Relaxed structures from a DFT study of the (21-34) twin boundary in hcp Os

They can include metastable forms and reference structures, such as a clean host or a free molecule. Learned potentials proposed many of the starting structures, and made any amorphous part.

One form of the boundary (Os72), relaxed in r2SCAN:
72
Lattice="6.4134 0 0 -2.9066 6.3387 0 0 0 25.4907" pbc="T T T"
Os 2.197 5.3 0.204
Os 3.057 0.682 0.446
Os 0.451 0.926 0.943
Os 4.833 2.632 1.138
Os 2.195 2.931 1.579
Os 0.155 4.689 1.801
Os 3.962 4.859 2.274
Os 4.831 0.243 2.535
Os 2.205 0.584 3.024
Os 0.139 2.328 3.205
Os 3.912 2.48 3.633
Os 1.938 4.276 3.899
Os -0.64 4.589 4.328
Os -2.776 6.292 4.444
Os 1.988 1.905 5.673
Os -0.705 2.172 5.673
Os 3.711 3.885 5.673
Os 1.024 6.323 5.673
Os -2.776 6.292 6.903
Os -0.64 4.589 7.018
Os 1.938 4.276 7.447
Os 3.912 2.48 7.713
Os 0.139 2.328 8.142
Os 2.205 0.584 8.322
Os 4.831 0.243 8.812
Os 3.962 4.859 9.073
Os 0.155 4.689 9.545
Os 2.195 2.931 9.767
Os 4.833 2.632 10.208
Os 0.451 0.926 10.404
Os 3.057 0.682 10.9
Os 2.197 5.3 11.142
Os -1.589 5.016 11.582
Os 0.452 3.292 11.806
Os 3.055 3.046 12.285
Os 5.095 1.323 12.51
Os 1.31 1.039 12.949
Os 0.449 5.656 13.191
Os 3.056 5.413 13.688
Os -1.326 3.707 13.884
Os 1.312 3.408 14.325
Os 3.352 1.65 14.547
Os -0.455 1.48 15.019
Os -1.325 6.096 15.28
Os 1.302 5.755 15.769
Os 3.367 4.011 15.95
Os -0.405 3.859 16.379
Os 1.569 2.063 16.645
Os 4.147 1.75 17.074
Os 6.283 0.046 17.189
Os 2.482 0.016 18.419
Os -0.205 2.453 18.419
Os 4.212 4.166 18.419
Os 1.519 4.434 18.419
Os 6.283 0.046 19.648
Os 4.147 1.75 19.763
Os 1.569 2.063 20.192
Os -0.405 3.859 20.458
Os 3.367 4.011 20.887
Os 1.302 5.755 21.068
Os -1.325 6.096 21.557
Os -0.455 1.48 21.818
Os 3.352 1.65 22.29
Os 1.312 3.408 22.512
Os -1.326 3.707 22.953
Os 3.056 5.413 23.149
Os 0.449 5.656 23.646
Os 1.31 1.039 23.888
Os 5.095 1.323 24.327
Os 3.055 3.046 24.552
Os 0.452 3.292 25.031
Os -1.589 5.016 25.255

One form of the boundary (Os70), relaxed in r2SCAN:
70
Lattice="6.4134 0 0 -2.9066 6.3387 0 0 0 24.7093" pbc="T T T"
Os -0.115 6.286 0.414
Os 0.737 1.659 0.63
Os 4.508 1.907 1.054
Os 2.486 3.674 1.315
Os -0.11 3.888 1.755
Os -2.129 5.623 1.985
Os 1.634 5.907 2.474
Os 2.433 1.295 2.74
Os -0.199 1.516 3.107
Os 4.258 3.33 3.285
Os 1.642 3.626 3.878
Os -0.428 5.239 3.993
Os 1.14 0.848 5.306
Os 3.307 2.042 5.306
Os -0.497 2.77 5.306
Os 3.721 4.779 5.306
Os 1.66 6.178 5.306
Os -0.428 5.239 6.619
Os 1.642 3.626 6.734
Os 4.258 3.33 7.328
Os -0.199 1.516 7.506
Os 2.433 1.295 7.872
Os 1.634 5.907 8.138
Os -2.129 5.623 8.627
Os -0.11 3.888 8.857
Os 2.486 3.674 9.297
Os 4.508 1.907 9.558
Os 0.737 1.659 9.982
Os -0.115 6.286 10.199
Os 2.488 6.012 10.686
Os -1.89 4.292 10.912
Os 0.732 4.025 11.372
Os 2.775 2.314 11.595
Os 5.397 2.046 12.056
Os 1.019 0.326 12.281
Os 3.622 0.053 12.768
Os 2.77 4.68 12.985
Os -1.002 4.431 13.409
Os 1.02 2.664 13.67
Os 3.617 2.451 14.11
Os 5.636 0.716 14.34
Os 1.873 0.431 14.829
Os 1.074 5.044 15.095
Os 3.705 4.822 15.461
Os -0.751 3.009 15.639
Os 1.865 2.713 16.233
Os 3.935 1.1 16.348
Os 1.847 0.16 17.661
Os -0.214 1.56 17.661
Os 4.003 3.569 17.661
Os 0.199 4.297 17.661
Os 2.366 5.491 17.661
Os 3.935 1.1 18.974
Os 1.865 2.713 19.089
Os -0.751 3.009 19.683
Os 3.705 4.822 19.86
Os 1.074 5.044 20.227
Os 1.873 0.431 20.493
Os 5.636 0.716 20.982
Os 3.617 2.451 21.212
Os 1.02 2.664 21.652
Os -1.002 4.431 21.913
Os 2.77 4.68 22.337
Os 3.622 0.053 22.554
Os 1.019 0.326 23.041
Os 5.397 2.046 23.266
Os 2.775 2.314 23.727
Os 0.732 4.025 23.95
Os -1.89 4.292 24.41
Os 2.488 6.012 24.636

One form of the boundary (Os146), relaxed in r2SCAN:
146
Lattice="6.4134 0 0 0.6002 12.6775 0 0 0 25.8192" pbc="T T T"
Os 3.639 4.492 0.303
Os 0.739 10.824 0.304
Os 1.6 6.215 0.518
Os 5.116 12.54 0.523
Os 1.898 0.137 0.993
Os 5.414 6.463 0.998
Os 6.274 1.854 1.212
Os 3.374 8.185 1.213
Os 3.656 2.129 1.648
Os 0.74 8.462 1.672
Os 1.609 3.847 1.922
Os 5.114 10.181 1.883
Os 5.424 4.103 2.401
Os 2.507 10.441 2.404
Os 3.384 5.808 2.61
Os 6.872 12.153 2.6
Os 0.746 6.073 3.019
Os 4.224 12.439 3.044
Os 1.61 1.52 3.274
Os 5.116 7.835 3.279
Os 5.426 1.716 3.733
Os 2.507 8.032 3.721
Os 3.397 3.44 3.959
Os 0.483 9.775 3.983
Os 4.262 10.083 4.412
Os 0.752 3.735 4.51
Os 5.099 5.483 4.696
Os 2.134 11.815 4.69
Os 5.93 12.018 5.045
Os 2.468 5.64 5.143
Os 3.378 1.204 5.273
Os 0.507 7.395 5.319
Os 0.757 1.455 5.84
Os 4.32 7.782 5.839
Os 2.221 9.406 5.914
Os 5.06 3.106 5.963
Os 5.083 0.617 7.213
Os 2.474 3.179 7.213
Os 0.552 5.076 7.213
Os 4.266 5.337 7.213
Os 2.243 7.038 7.213
Os 6.364 8.964 7.213
Os 4.265 10.344 7.213
Os 0.92 11.359 7.213
Os 3.108 12.61 7.213
Os 5.06 3.106 8.462
Os 2.221 9.406 8.512
Os 0.757 1.455 8.586
Os 4.32 7.782 8.587
Os 0.507 7.395 9.107
Os 3.378 1.204 9.153
Os 2.468 5.64 9.283
Os 5.93 12.018 9.38
Os 5.099 5.483 9.73
Os 2.134 11.815 9.736
Os 0.752 3.735 9.915
Os 4.262 10.083 10.014
Os 0.483 9.775 10.443
Os 3.397 3.44 10.466
Os 5.426 1.716 10.692
Os 2.507 8.032 10.705
Os 5.116 7.835 11.146
Os 1.61 1.52 11.152
Os 0.746 6.073 11.406
Os 4.224 12.439 11.382
Os 3.384 5.808 11.816
Os 6.872 12.153 11.825
Os 5.424 4.103 12.025
Os 2.507 10.441 12.021
Os 1.609 3.847 12.503
Os 5.114 10.181 12.543
Os 3.656 2.129 12.778
Os 0.74 8.462 12.754
Os 6.274 1.854 13.214
Os 3.374 8.185 13.212
Os 1.898 0.137 13.433
Os 5.414 6.463 13.427
Os 1.6 6.215 13.908
Os 5.116 12.54 13.902
Os 3.639 4.492 14.123
Os 0.739 10.824 14.121
Os 6.273 4.216 14.582
Os 3.357 10.548 14.558
Os 1.899 2.496 14.792
Os 5.405 8.831 14.832
Os 4.507 2.237 15.314
Os 1.59 8.574 15.31
Os 0.142 0.525 15.51
Os 3.63 6.869 15.519
Os 6.267 6.605 15.929
Os 2.789 0.239 15.954
Os 1.898 4.843 16.189
Os 5.404 11.157 16.183
Os 4.506 4.646 16.631
Os 1.587 10.962 16.643
Os 6.53 2.902 16.893
Os 3.617 9.238 16.869
Os 2.752 2.594 17.321
Os 6.261 8.942 17.42
Os 4.88 0.862 17.6
Os 1.914 7.195 17.606
Os 1.084 0.66 17.955
Os 4.545 7.038 18.053
Os 6.507 5.283 18.228
Os 3.635 11.473 18.183
Os 2.694 4.895 18.748
Os 6.256 11.223 18.749
Os 4.792 3.272 18.823
Os 1.954 9.571 18.873
Os 3.905 0.068 20.122
Os 6.094 1.319 20.122
Os 2.748 2.333 20.122
Os 0.649 3.714 20.122
Os 4.771 5.64 20.122
Os 2.747 7.34 20.122
Os 6.461 7.602 20.122
Os 4.54 9.499 20.122
Os 1.931 12.06 20.122
Os 4.792 3.272 21.422
Os 1.954 9.571 21.372
Os 2.694 4.895 21.496
Os 6.256 11.223 21.496
Os 6.507 5.283 22.017
Os 3.635 11.473 22.062
Os 4.545 7.038 22.192
Os 1.084 0.66 22.29
Os 4.88 0.862 22.645
Os 1.914 7.195 22.639
Os 6.261 8.942 22.825
Os 2.752 2.594 22.923
Os 6.53 2.902 23.352
Os 3.617 9.238 23.376
Os 4.506 4.646 23.614
Os 1.587 10.962 23.602
Os 1.898 4.843 24.056
Os 5.404 11.157 24.062
Os 2.789 0.239 24.291
Os 6.267 6.605 24.316
Os 0.142 0.525 24.735
Os 3.63 6.869 24.725
Os 4.507 2.237 24.931
Os 1.59 8.574 24.935
Os 5.405 8.831 25.413
Os 1.899 2.496 25.452
Os 6.273 4.216 25.663
Os 3.357 10.548 25.687

One form of the boundary (Os72), relaxed in r2SCAN:
72
Lattice="6.4134 0 0 -2.9066 6.3387 0 0 0 25.5077" pbc="T T T"
Os -1.837 4.736 0.188
Os 5.459 0.118 0.404
Os 2.838 0.403 0.855
Os 0.816 2.125 1.076
Os 4.582 2.375 1.6
Os 2.555 4.085 1.803
Os -0.045 4.369 2.226
Os -2.094 6.105 2.458
Os 1.664 6.326 2.944
Os 2.531 1.715 3.243
Os -0.088 1.966 3.567
Os 4.326 3.769 3.814
Os 1.644 4.019 4.338
Os -0.369 5.649 4.58
Os 3.339 6.059 4.846
Os 3.313 2.64 5.751
Os -0.482 2.55 5.996
Os 1.56 0.85 6.342
Os 4.181 0.375 6.652
Os 3.261 4.961 7.074
Os -0.484 4.849 7.356
Os 1.548 3.12 7.644
Os 4.195 2.768 8.137
Os -0.2 1.104 8.302
Os 2.416 0.847 8.817
Os 1.532 5.485 8.986
Os -2.208 5.185 9.476
Os -0.19 3.465 9.72
Os 2.426 3.205 10.181
Os 4.449 1.477 10.421
Os 0.658 1.213 10.838
Os -0.194 5.821 11.101
Os 2.427 5.564 11.557
Os 4.456 3.861 11.784
Os 0.67 3.572 12.238
Os 2.723 1.841 12.478
Os 5.344 1.603 12.941
Os -1.952 6.221 13.158
Os 0.669 5.936 13.609
Os 2.69 4.214 13.829
Os -1.075 3.964 14.354
Os 0.952 2.253 14.557
Os 3.552 1.97 14.98
Os 5.601 0.234 15.211
Os 1.843 0.013 15.698
Os 0.976 4.624 15.997
Os 3.595 4.373 16.321
Os -0.819 2.57 16.568
Os 1.863 2.319 17.092
Os 3.876 0.69 17.334
Os 0.167 0.28 17.599
Os 0.194 3.699 18.504
Os 3.989 3.789 18.75
Os 1.947 5.489 19.096
Os -0.674 5.964 19.406
Os 0.246 1.377 19.828
Os 3.991 1.489 20.11
Os 1.959 3.219 20.398
Os -0.688 3.571 20.891
Os 3.707 5.235 21.056
Os 1.091 5.492 21.571
Os 1.974 0.854 21.74
Os 5.714 1.154 22.23
Os 3.697 2.874 22.474
Os 1.081 3.134 22.935
Os -0.943 4.862 23.175
Os 2.849 5.126 23.592
Os 3.701 0.518 23.855
Os 1.08 0.775 24.311
Os -0.949 2.478 24.538
Os 2.837 2.767 24.992
Os 0.784 4.498 25.231

The cleaved cell (Os72), relaxed in r2SCAN:
72
Lattice="6.4134 0 0 -2.9066 6.3387 0 0 0 38.4907" pbc="T T F"
Os 3.744 3.761 7.062
Os -0.662 2.158 7.297
Os 1.878 1.976 7.66
Os 3.981 0.224 7.927
Os -2.745 6.204 8.24
Os -0.693 4.562 8.492
Os 1.93 4.256 8.93
Os 3.946 2.502 9.233
Os 0.18 2.314 9.681
Os 2.207 0.563 9.848
Os 4.842 0.289 10.338
Os 3.987 4.924 10.561
Os 0.181 4.654 11.031
Os 2.218 2.949 11.272
Os 4.828 2.665 11.73
Os 0.455 0.948 11.948
Os 3.079 0.679 12.418
Os 2.211 5.303 12.637
Os -1.57 5.03 13.1
Os 0.47 3.305 13.332
Os 3.076 3.052 13.8
Os 5.112 1.337 14.024
Os 1.318 1.056 14.474
Os 0.459 5.668 14.713
Os 3.073 5.423 15.195
Os -1.315 3.715 15.399
Os 1.324 3.422 15.841
Os 3.372 1.656 16.067
Os -0.437 1.486 16.537
Os -1.307 6.103 16.797
Os 1.314 5.767 17.288
Os 3.38 4.023 17.464
Os -0.393 3.865 17.899
Os 1.58 2.075 18.164
Os 4.162 1.766 18.582
Os 6.303 0.058 18.707
Os 2.497 0.013 19.892
Os -0.199 2.455 19.936
Os 4.214 4.171 19.936
Os 1.521 4.433 19.925
Os 6.275 0.041 21.166
Os 4.14 1.747 21.274
Os 1.568 2.055 21.715
Os -0.408 3.854 21.976
Os 3.364 4.006 22.4
Os 1.287 5.755 22.581
Os -1.345 6.095 23.086
Os -0.464 1.479 23.335
Os 3.34 1.649 23.804
Os 1.298 3.41 24.031
Os -1.339 3.708 24.476
Os 3.045 5.41 24.668
Os 0.444 5.654 25.15
Os 1.305 1.043 25.4
Os 5.085 1.317 25.858
Os 3.047 3.039 26.077
Os 0.43 3.299 26.544
Os -1.611 5.022 26.761
Os 2.188 5.309 27.211
Os 3.053 0.672 27.465
Os 0.449 0.94 27.936
Os 4.811 2.644 28.158
Os 2.178 2.917 28.646
Os 0.156 4.667 28.807
Os 3.915 4.86 29.257
Os 4.805 0.275 29.56
Os 2.184 0.579 30
Os 0.131 2.221 30.254
Os 3.952 2.58 30.569
Os 1.849 4.332 30.83
Os -0.691 4.515 31.192
Os -2.697 6.112 31.428

The cleaved cell (Os72), relaxed in r2SCAN:
72
Lattice="6.4134 0 0 -2.9066 6.3387 0 0 0 38.4907" pbc="T T F"
Os 2.874 6.124 6.949
Os -1.002 5.859 7.374
Os 1.12 4.192 7.604
Os 3.675 3.918 7.985
Os -0.672 2.168 8.181
Os 1.961 1.881 8.58
Os 4.005 0.177 8.837
Os -2.714 6.261 9.315
Os -0.666 4.532 9.538
Os 1.947 4.278 10.01
Os 4 2.538 10.199
Os 0.207 2.282 10.66
Os 2.24 0.575 10.916
Os 4.858 0.294 11.387
Os 3.991 4.919 11.618
Os 0.197 4.65 12.077
Os 2.235 2.924 12.29
Os 4.862 2.655 12.746
Os 0.483 0.943 12.967
Os 3.109 0.669 13.452
Os 2.237 5.3 13.685
Os -1.555 5.027 14.144
Os 0.484 3.301 14.355
Os 3.093 3.048 14.822
Os 5.131 1.325 15.056
Os 1.344 1.044 15.503
Os 0.488 5.655 15.748
Os 3.096 5.412 16.228
Os -1.288 3.704 16.43
Os 1.348 3.407 16.871
Os 3.393 1.648 17.095
Os -0.419 1.476 17.567
Os -1.285 6.091 17.835
Os 1.336 5.755 18.32
Os 3.4 4.011 18.494
Os -0.372 3.854 18.932
Os 1.601 2.067 19.191
Os 4.187 1.754 19.61
Os 6.321 0.04 19.735
Os 1.551 4.413 20.944
Os -0.391 6.334 20.887
Os -0.176 2.436 20.969
Os 4.24 4.147 20.971
Os 6.312 0.013 22.196
Os 4.17 1.707 22.304
Os 1.597 2.018 22.731
Os -0.377 3.828 23.013
Os 3.397 3.975 23.434
Os 1.323 5.726 23.625
Os -1.308 6.062 24.122
Os -0.425 1.448 24.355
Os 3.387 1.612 24.828
Os 1.345 3.37 25.057
Os -1.304 3.673 25.52
Os 3.085 5.373 25.707
Os 0.47 5.616 26.192
Os 1.327 1.017 26.422
Os 5.12 1.292 26.87
Os 3.082 3.003 27.1
Os 0.472 3.269 27.575
Os -1.562 4.986 27.829
Os 2.227 5.249 28.277
Os 3.08 0.643 28.473
Os 0.465 0.89 28.951
Os 4.831 2.628 29.179
Os 2.233 2.885 29.667
Os 0.195 4.58 29.896
Os 3.967 4.875 30.295
Os 4.804 0.283 30.501
Os 2.251 0.549 30.88
Os 0.134 2.218 31.114
Os 4.005 2.476 31.542
